Relaxed structures: P63/mmc Mg(0001) on P-3m1 TiTe2(0001)

13 cells of Mg(0001) on 9 of TiTe2(0001), with [2-750] along [11-20]; the film is strained by +0.2% and +0.2% in the plane and +0.1% along its normal. The learned potential PET-MAD placed the film on the substrate, for up to three pairs of terminations. DFT then relaxed up to 6 Å on each side of the interface, with the rest of the substrate held and the rest of the film rigid, and the same atoms of each slab alone.

The interface (Mg65Te36Ti18), relaxed in r2SCAN+rVV10:
119
Lattice="11.347 0 0 -5.6735 9.8268 0 0 0 36" pbc="T T F"
Te 1.885 1.087 6.53
Te 5.667 1.087 6.53
Te 9.449 1.087 6.53
Te -0.006 4.363 6.53
Te 3.776 4.363 6.53
Te 7.558 4.363 6.53
Te -1.898 7.639 6.53
Te 1.885 7.639 6.53
Te 5.667 7.639 6.53
Ti 1.88 3.262 8.248
Ti 5.663 3.262 8.248
Ti 9.445 3.262 8.248
Ti -0.011 6.538 8.248
Ti 3.771 6.538 8.248
Ti 7.554 6.538 8.248
Ti -1.902 9.813 8.248
Ti 1.88 9.813 8.248
Ti 5.662 9.813 8.248
Te -0.007 2.182 9.955
Te 3.775 2.182 9.955
Te 7.557 2.182 9.955
Te -1.899 5.458 9.955
Te 1.884 5.458 9.955
Te 5.666 5.458 9.955
Te -3.79 8.733 9.955
Te -0.007 8.733 9.955
Te 3.775 8.733 9.955
Te 1.893 1.099 13.129
Te 5.686 1.081 13.136
Te 9.438 1.084 13.139
Te -0.001 4.346 13.131
Te 7.546 4.336 13.104
Te 3.768 4.362 13.138
Te -1.871 7.634 13.094
Te 1.895 7.645 13.137
Te 5.65 7.657 13.104
Ti 7.551 6.547 14.726
Ti -0.008 0.019 14.788
Ti 1.878 3.279 14.813
Ti 5.641 3.266 14.797
Ti 9.432 3.278 14.788
Ti 0.005 6.54 14.781
Ti 3.779 6.554 14.795
Ti -1.896 9.813 14.769
Ti 1.88 9.82 14.826
Te -3.789 8.716 16.447
Te -0.025 2.206 16.546
Te -1.918 5.473 16.451
Te 5.685 5.462 16.47
Te -0.013 8.704 16.521
Te 3.762 2.149 16.552
Te 7.536 2.187 16.552
Te 1.904 5.457 16.559
Te 3.805 8.741 16.552
Mg 2.025 9.78 18.931
Mg 10.782 0.692 19.108
Mg 5.531 2.244 19.091
Mg 1.146 6.76 19.149
Mg 2.487 1.456 19.186
Mg 8.588 2.99 19.176
Mg 0.289 3.725 19.17
Mg 3.342 4.506 19.154
Mg 4.224 7.51 19.188
Mg -1.021 9.018 19.221
Mg 6.39 5.265 19.253
Mg -1.896 5.992 19.266
Mg -4.054 8.27 19.259
Mg 6.003 0.486 21.67
Mg 9.033 1.201 21.663
Mg 0.737 1.972 21.727
Mg 3.8 2.744 21.726
Mg 6.846 3.481 21.732
Mg -1.437 4.219 21.749
Mg 1.605 4.997 21.726
Mg 4.637 5.765 21.744
Mg -0.56 7.268 21.741
Mg 2.467 8.043 21.67
Mg 5.527 8.792 21.725
Mg -3.631 6.513 21.765
Mg -2.743 9.557 21.754
Mg 10.776 0.715 24.31
Mg 2.484 1.471 24.31
Mg 5.539 2.227 24.31
Mg 8.594 2.983 24.31
Mg 0.302 3.739 24.31
Mg 3.357 4.495 24.31
Mg 6.412 5.251 24.31
Mg -1.881 6.006 24.31
Mg 1.174 6.762 24.31
Mg 4.229 7.518 24.31
Mg -4.063 8.274 24.31
Mg -1.008 9.03 24.31
Mg 2.047 9.786 24.31
Mg 5.975 0.461 26.906
Mg 9.03 1.217 26.906
Mg 0.738 1.973 26.906
Mg 3.793 2.729 26.906
Mg 6.848 3.485 26.906
Mg -1.444 4.241 26.906
Mg 1.611 4.997 26.906
Mg 4.666 5.753 26.906
Mg -3.626 6.509 26.906
Mg -0.571 7.264 26.906
Mg 2.484 8.02 26.906
Mg 5.539 8.776 26.906
Mg -2.753 9.532 26.906
Mg 10.775 0.714 29.52
Mg 2.483 1.47 29.52
Mg 5.538 2.226 29.52
Mg 8.593 2.982 29.52
Mg 0.301 3.738 29.52
Mg 3.356 4.494 29.52
Mg 6.411 5.25 29.52
Mg -1.881 6.006 29.52
Mg 1.174 6.762 29.52
Mg 4.229 7.518 29.52
Mg -4.063 8.274 29.52
Mg -1.008 9.029 29.52
Mg 2.047 9.785 29.52

The strained slab of P63/mmc Mg(0001) alone (Mg65), relaxed in r2SCAN+rVV10:
65
Lattice="11.347 0 0 -5.6735 9.8268 0 0 0 24" pbc="T T F"
Mg 10.772 0.714 6.796
Mg 2.482 1.468 6.795
Mg 5.535 2.223 6.796
Mg 8.591 2.981 6.796
Mg 0.299 3.737 6.795
Mg 3.354 4.492 6.795
Mg 6.408 5.249 6.794
Mg -1.883 6.005 6.794
Mg 1.171 6.761 6.796
Mg 4.225 7.516 6.792
Mg -4.066 8.272 6.791
Mg -1.01 9.026 6.796
Mg 2.044 9.784 6.797
Mg 5.971 0.464 9.408
Mg 9.027 1.221 9.411
Mg 0.735 1.975 9.407
Mg 3.788 2.728 9.409
Mg 6.842 3.487 9.407
Mg -1.448 4.244 9.408
Mg 1.607 4.998 9.409
Mg 4.661 5.754 9.408
Mg -3.631 6.51 9.408
Mg -0.573 7.266 9.409
Mg 2.482 8.024 9.408
Mg 5.535 8.777 9.407
Mg -2.758 9.533 9.409
Mg 10.773 0.713 11.998
Mg 2.481 1.468 11.998
Mg 5.536 2.224 11.998
Mg 8.591 2.98 11.998
Mg 0.299 3.736 11.998
Mg 3.354 4.492 11.998
Mg 6.409 5.248 11.998
Mg -1.883 6.004 11.998
Mg 1.172 6.76 11.998
Mg 4.227 7.516 11.998
Mg -4.065 8.272 11.998
Mg -1.01 9.027 11.998
Mg 2.045 9.783 11.998
Mg 5.973 0.459 14.594
Mg 9.027 1.215 14.594
Mg 0.735 1.97 14.594
Mg 3.79 2.726 14.594
Mg 6.845 3.482 14.594
Mg -1.447 4.238 14.594
Mg 1.608 4.994 14.594
Mg 4.663 5.75 14.594
Mg -3.629 6.506 14.594
Mg -0.574 7.262 14.594
Mg 2.481 8.018 14.594
Mg 5.536 8.774 14.594
Mg -2.756 9.53 14.594
Mg 10.773 0.712 17.209
Mg 2.481 1.468 17.209
Mg 5.536 2.224 17.209
Mg 8.591 2.98 17.209
Mg 0.299 3.736 17.209
Mg 3.354 4.491 17.209
Mg 6.409 5.247 17.209
Mg -1.883 6.003 17.209
Mg 1.172 6.759 17.209
Mg 4.226 7.515 17.209
Mg -4.066 8.271 17.209
Mg -1.011 9.027 17.209
Mg 2.044 9.783 17.209
